Relaxed structures: Im-3m Na(110) on F-43m ScPdSb(110)

9 cells of Na(110) on 4 of ScPdSb(110), with [1-11] along [1-1-1]; the film is strained by +0.8% and +0.8% in the plane and −0.5% along its normal. The learned potential PET-MAD placed the film on the substrate, for up to three pairs of terminations. DFT then relaxed up to 6 Å on each side of the interface, with the rest of the substrate held and the rest of the film rigid, and the same atoms of each slab alone.

The interface (Na36Pd40Sb40Sc40), relaxed in r2SCAN+rVV10:
156
Lattice="8.949 6.3279 0 -8.949 6.3279 0 0 0 44.8" pbc="T T F"
Sb -6.704 6.231 6.569
Sb -2.229 6.231 6.569
Sb 2.245 6.231 6.569
Sb 6.72 6.231 6.569
Pd 0.005 1.503 6.835
Pd -4.469 7.831 6.835
Pd 0.005 7.831 6.835
Pd 4.48 7.831 6.835
Sc -2.232 3.106 6.854
Sc 2.242 3.106 6.854
Sc -2.232 9.434 6.854
Sc 2.242 9.434 6.854
Sc -4.471 6.318 8.928
Sc 0.003 6.318 8.928
Sc 4.478 6.318 8.928
Sc 0.003 12.646 8.928
Sb -4.473 3.171 8.955
Sb 0.001 3.171 8.955
Sb 4.476 3.171 8.955
Pd -2.237 4.744 8.991
Pd 2.237 4.744 8.991
Sb 0.001 9.499 8.955
Pd -2.237 11.072 8.991
Pd 2.237 11.072 8.991
Pd 0 1.582 11.196
Sc -2.237 3.164 11.196
Sc 2.237 3.164 11.196
Sb -6.712 6.328 11.196
Sb -2.237 6.328 11.196
Sb 2.237 6.328 11.196
Sb 6.712 6.328 11.196
Pd -4.474 7.91 11.196
Pd 0 7.91 11.196
Pd 4.474 7.91 11.196
Sc -2.237 9.492 11.196
Sc 2.237 9.492 11.196
Sc 0 0 13.433
Sb -4.475 3.164 13.433
Sb 0 3.164 13.433
Sb 4.474 3.164 13.433
Pd -6.712 4.746 13.433
Pd -2.237 4.746 13.433
Pd 2.237 4.746 13.433
Pd 6.712 4.746 13.433
Sc -4.474 6.328 13.433
Sc 0 6.328 13.433
Sc 4.474 6.328 13.433
Sb 0 9.492 13.433
Pd 0 1.582 15.671
Sc -2.237 3.164 15.671
Sc 2.237 3.164 15.671
Sb -6.712 6.328 15.671
Sb -2.237 6.328 15.671
Sb 2.237 6.328 15.671
Sb 6.712 6.328 15.671
Pd -4.474 7.91 15.671
Pd 0 7.91 15.671
Pd 4.474 7.91 15.671
Sc -2.237 9.492 15.671
Sc 2.237 9.492 15.671
Sc 0 0 17.908
Sb -4.474 3.164 17.908
Sb 0 3.164 17.908
Sb 4.475 3.164 17.908
Pd -6.712 4.746 17.908
Pd -2.237 4.746 17.908
Pd 2.237 4.746 17.908
Pd 6.712 4.746 17.908
Sc -4.474 6.328 17.908
Sc 0 6.328 17.908
Sc 4.474 6.328 17.908
Sb 0 9.492 17.908
Pd 0 1.582 20.145
Sc -2.237 3.164 20.145
Sc 2.237 3.164 20.145
Sb -6.712 6.328 20.145
Sb -2.237 6.328 20.145
Sb 2.237 6.328 20.145
Sb 6.712 6.328 20.145
Pd -4.474 7.91 20.145
Pd 0 7.91 20.145
Pd 4.474 7.91 20.145
Sc -2.237 9.492 20.145
Sc 2.237 9.492 20.145
Sb -4.477 3.172 22.371
Sb 0.002 3.17 22.374
Sb 4.476 3.17 22.376
Pd -2.237 4.739 22.375
Pd 2.239 4.739 22.378
Sc -4.475 6.312 22.36
Sc 0.001 6.312 22.357
Sc 4.475 6.312 22.359
Sb -0.001 9.499 22.375
Pd -2.237 11.069 22.384
Pd 2.235 11.07 22.383
Sc 0.001 12.642 22.365
Pd -4.471 7.888 24.55
Pd -0.004 7.888 24.546
Pd 4.472 7.893 24.544
Pd 0.004 1.568 24.557
Sc -2.233 3.159 24.643
Sb -6.705 6.323 24.612
Sb -2.234 6.329 24.591
Sb 2.23 6.332 24.596
Sb 6.711 6.321 24.613
Sc 2.235 3.172 24.656
Sc -2.24 9.513 24.677
Sc 2.239 9.508 24.667
Sc -4.454 6.23 26.688
Sc -0.011 6.239 26.699
Sc 4.469 6.254 26.671
Sc 0 12.576 26.676
Pd -2.237 4.751 26.814
Sb 0.01 3.072 26.943
Pd -6.718 4.805 26.909
Pd 2.246 4.798 26.85
Pd 6.713 4.814 26.939
Sb -4.494 9.404 26.884
Sb 0.004 9.401 26.87
Sb 4.481 9.389 26.907
Na -6.644 7.864 28.711
Na 2.184 8.005 28.704
Na -2.266 8.221 28.699
Na -2.221 1.608 28.759
Na -5.376 4.587 29.585
Na 1.442 4.628 29.625
Na 4.975 4.779 29.556
Na -0.133 11.027 29.566
Na -1.945 4.97 29.652
Na 0.652 1.314 32.108
Na -1.017 8.277 32.213
Na 2.814 6.909 32.255
Na -3.257 2.704 32.361
Na -4.103 6.367 32.354
Na 3.663 3.323 32.49
Na 6.739 5.456 32.504
Na 1.83 10.454 32.588
Na -0.212 4.764 32.69
Na -1.203 1.976 35.357
Na 1.78 4.086 35.357
Na -2.198 5.492 35.357
Na 4.763 6.195 35.357
Na -6.175 6.898 35.357
Na 0.785 7.601 35.357
Na -3.192 9.007 35.357
Na 3.768 9.71 35.357
Na -0.209 11.117 35.357
Na 0.785 1.277 38.296
Na -3.192 2.683 38.296
Na 3.768 3.386 38.296
Na -0.209 4.793 38.296
Na 6.752 5.496 38.296
Na -4.186 6.199 38.296
Na 2.774 6.902 38.296
Na -1.203 8.308 38.296
Na 1.78 10.418 38.296

The strained slab of Im-3m Na(110) alone (Na36), relaxed in r2SCAN+rVV10:
36
Lattice="8.949 6.3279 0 -8.949 6.3279 0 0 0 22.4" pbc="T T F"
Na -1.198 1.979 6.79
Na 1.785 4.088 6.79
Na -2.192 5.494 6.79
Na 4.768 6.197 6.79
Na -6.17 6.901 6.79
Na 0.79 7.604 6.79
Na -3.187 9.01 6.79
Na 3.773 9.713 6.79
Na -0.204 11.119 6.79
Na 0.79 1.276 9.732
Na -3.187 2.682 9.732
Na 3.774 3.385 9.732
Na -0.204 4.791 9.732
Na 6.757 5.494 9.732
Na -4.181 6.197 9.732
Na 2.779 6.901 9.732
Na -1.198 8.307 9.732
Na 1.785 10.416 9.732
Na -1.197 1.974 12.67
Na 1.786 4.083 12.67
Na -2.191 5.489 12.67
Na 4.769 6.192 12.67
Na -6.169 6.895 12.67
Na 0.792 7.598 12.67
Na -3.186 9.005 12.67
Na 3.775 9.708 12.67
Na -0.203 11.114 12.67
Na 0.792 1.274 15.61
Na -3.186 2.681 15.61
Na 3.775 3.384 15.61
Na -0.203 4.79 15.61
Na 6.758 5.493 15.61
Na -4.18 6.196 15.61
Na 2.781 6.899 15.61
Na -1.197 8.305 15.61
Na 1.786 10.415 15.61
